Relaxed structures: Zr6CoIn2

In Zr6CoIn2, a fraction x of the Zr atoms was replaced by Hf. Every composition used one cell of 9 atoms with 6 of these sites, and the atoms and the lattice relaxed.

Zr6CoIn2 (P-62m), relaxed in PBEsol (VASP):
{"group": "P-62m", "cell": {"a": 8.026, "c": 3.351}, "sites": [["Co", "1a", 0, 0, 0], ["In", "2d", "1/3", "2/3", 0.5], ["Zr", "3f", 0, 0.3886, 0], ["Zr", "3g", 0, 0.7579, 0.5]]}

Zr6CoIn2 (P-62m), relaxed in BEEF-vdW (VASP):
{"group": "P-62m", "cell": {"a": 8.157, "c": 3.394}, "sites": [["Co", "1a", 0, 0, 0], ["In", "2d", "1/3", "2/3", 0.5], ["Zr", "3f", 0, 0.3876, 0], ["Zr", "3g", 0, 0.7574, 0.5]]}

Hf2Zr4CoIn2 (Amm2), relaxed in PBEsol (VASP):
{"group": "Amm2", "cell": {"a": 3.323, "b": 13.87, "c": 8.019}, "sites": [["Co", "2a", 0, 0, 0.9975], ["Hf", "4d", 0, 0.1921, 0.808], ["In", "4e", 0.5, 0.1675, 0.5005], ["Zr", "2a", 0, 0, 0.3875], ["Zr", "2b", 0.5, 0, 0.7551], ["Zr", "4e", 0.5, 0.1215, 0.1215]]}

Hf2Zr4CoIn2 (Amm2), relaxed in BEEF-vdW (VASP):
{"group": "Amm2", "cell": {"a": 3.365, "b": 14.095, "c": 8.152}, "sites": [["Co", "2a", 0, 0, 0.0023], ["Hf", "4d", 0, 0.1916, 0.1916], ["In", "4e", 0.5, 0.1673, 0.4997], ["Zr", "2a", 0, 0, 0.6135], ["Zr", "2b", 0.5, 0, 0.2452], ["Zr", "4e", 0.5, 0.1219, 0.8783]]}

Hf3Zr3CoIn2 (P-62m), relaxed in PBEsol (VASP):
{"group": "P-62m", "cell": {"a": 8.008, "c": 3.309}, "sites": [["Co", "1a", 0, 0, 0], ["Hf", "3f", 0, 0.3837, 0], ["In", "2d", "1/3", "2/3", 0.5], ["Zr", "3g", 0, 0.7556, 0.5]]}

Hf3Zr3CoIn2 (P-62m), relaxed in BEEF-vdW (VASP):
{"group": "P-62m", "cell": {"a": 8.139, "c": 3.351}, "sites": [["Co", "1a", 0, 0, 0], ["Hf", "3f", 0, 0.3828, 0], ["In", "2d", "1/3", "2/3", 0.5], ["Zr", "3g", 0, 0.7551, 0.5]]}

Hf5ZrCoIn2 (Amm2), relaxed in PBEsol (VASP):
{"group": "Amm2", "cell": {"a": 3.312, "b": 13.776, "c": 7.977}, "sites": [["Co", "2a", 0, 0, 0.9983], ["Hf", "2a", 0, 0, 0.6187], ["Hf", "4d", 0, 0.1933, 0.1922], ["Hf", "4e", 0.5, 0.1213, 0.8786], ["In", "4e", 0.5, 0.1663, 0.4997], ["Zr", "2b", 0.5, 0, 0.2421]]}

Hf5ZrCoIn2 (Amm2), relaxed in BEEF-vdW (VASP):
{"group": "Amm2", "cell": {"a": 3.354, "b": 14.0, "c": 8.104}, "sites": [["Co", "2a", 0, 0, 0.9985], ["Hf", "2a", 0, 0, 0.6196], ["Hf", "4d", 0, 0.193, 0.1917], ["Hf", "4e", 0.5, 0.1216, 0.8784], ["In", "4e", 0.5, 0.1662, 0.4996], ["Zr", "2b", 0.5, 0, 0.2425]]}

Hf6CoIn2 (P-62m), relaxed in PBEsol (VASP):
{"group": "P-62m", "cell": {"a": 7.943, "c": 3.316}, "sites": [["Co", "1a", 0, 0, 0], ["Hf", "3f", 0, 0.3846, 0], ["Hf", "3g", 0, 0.7586, 0.5], ["In", "2d", "1/3", "2/3", 0.5]]}

Hf6CoIn2 (P-62m), relaxed in BEEF-vdW (VASP):
{"group": "P-62m", "cell": {"a": 8.07, "c": 3.357}, "sites": [["Co", "1a", 0, 0, 0], ["Hf", "3f", 0, 0.3839, 0], ["Hf", "3g", 0, 0.7581, 0.5], ["In", "2d", "1/3", "2/3", 0.5]]}
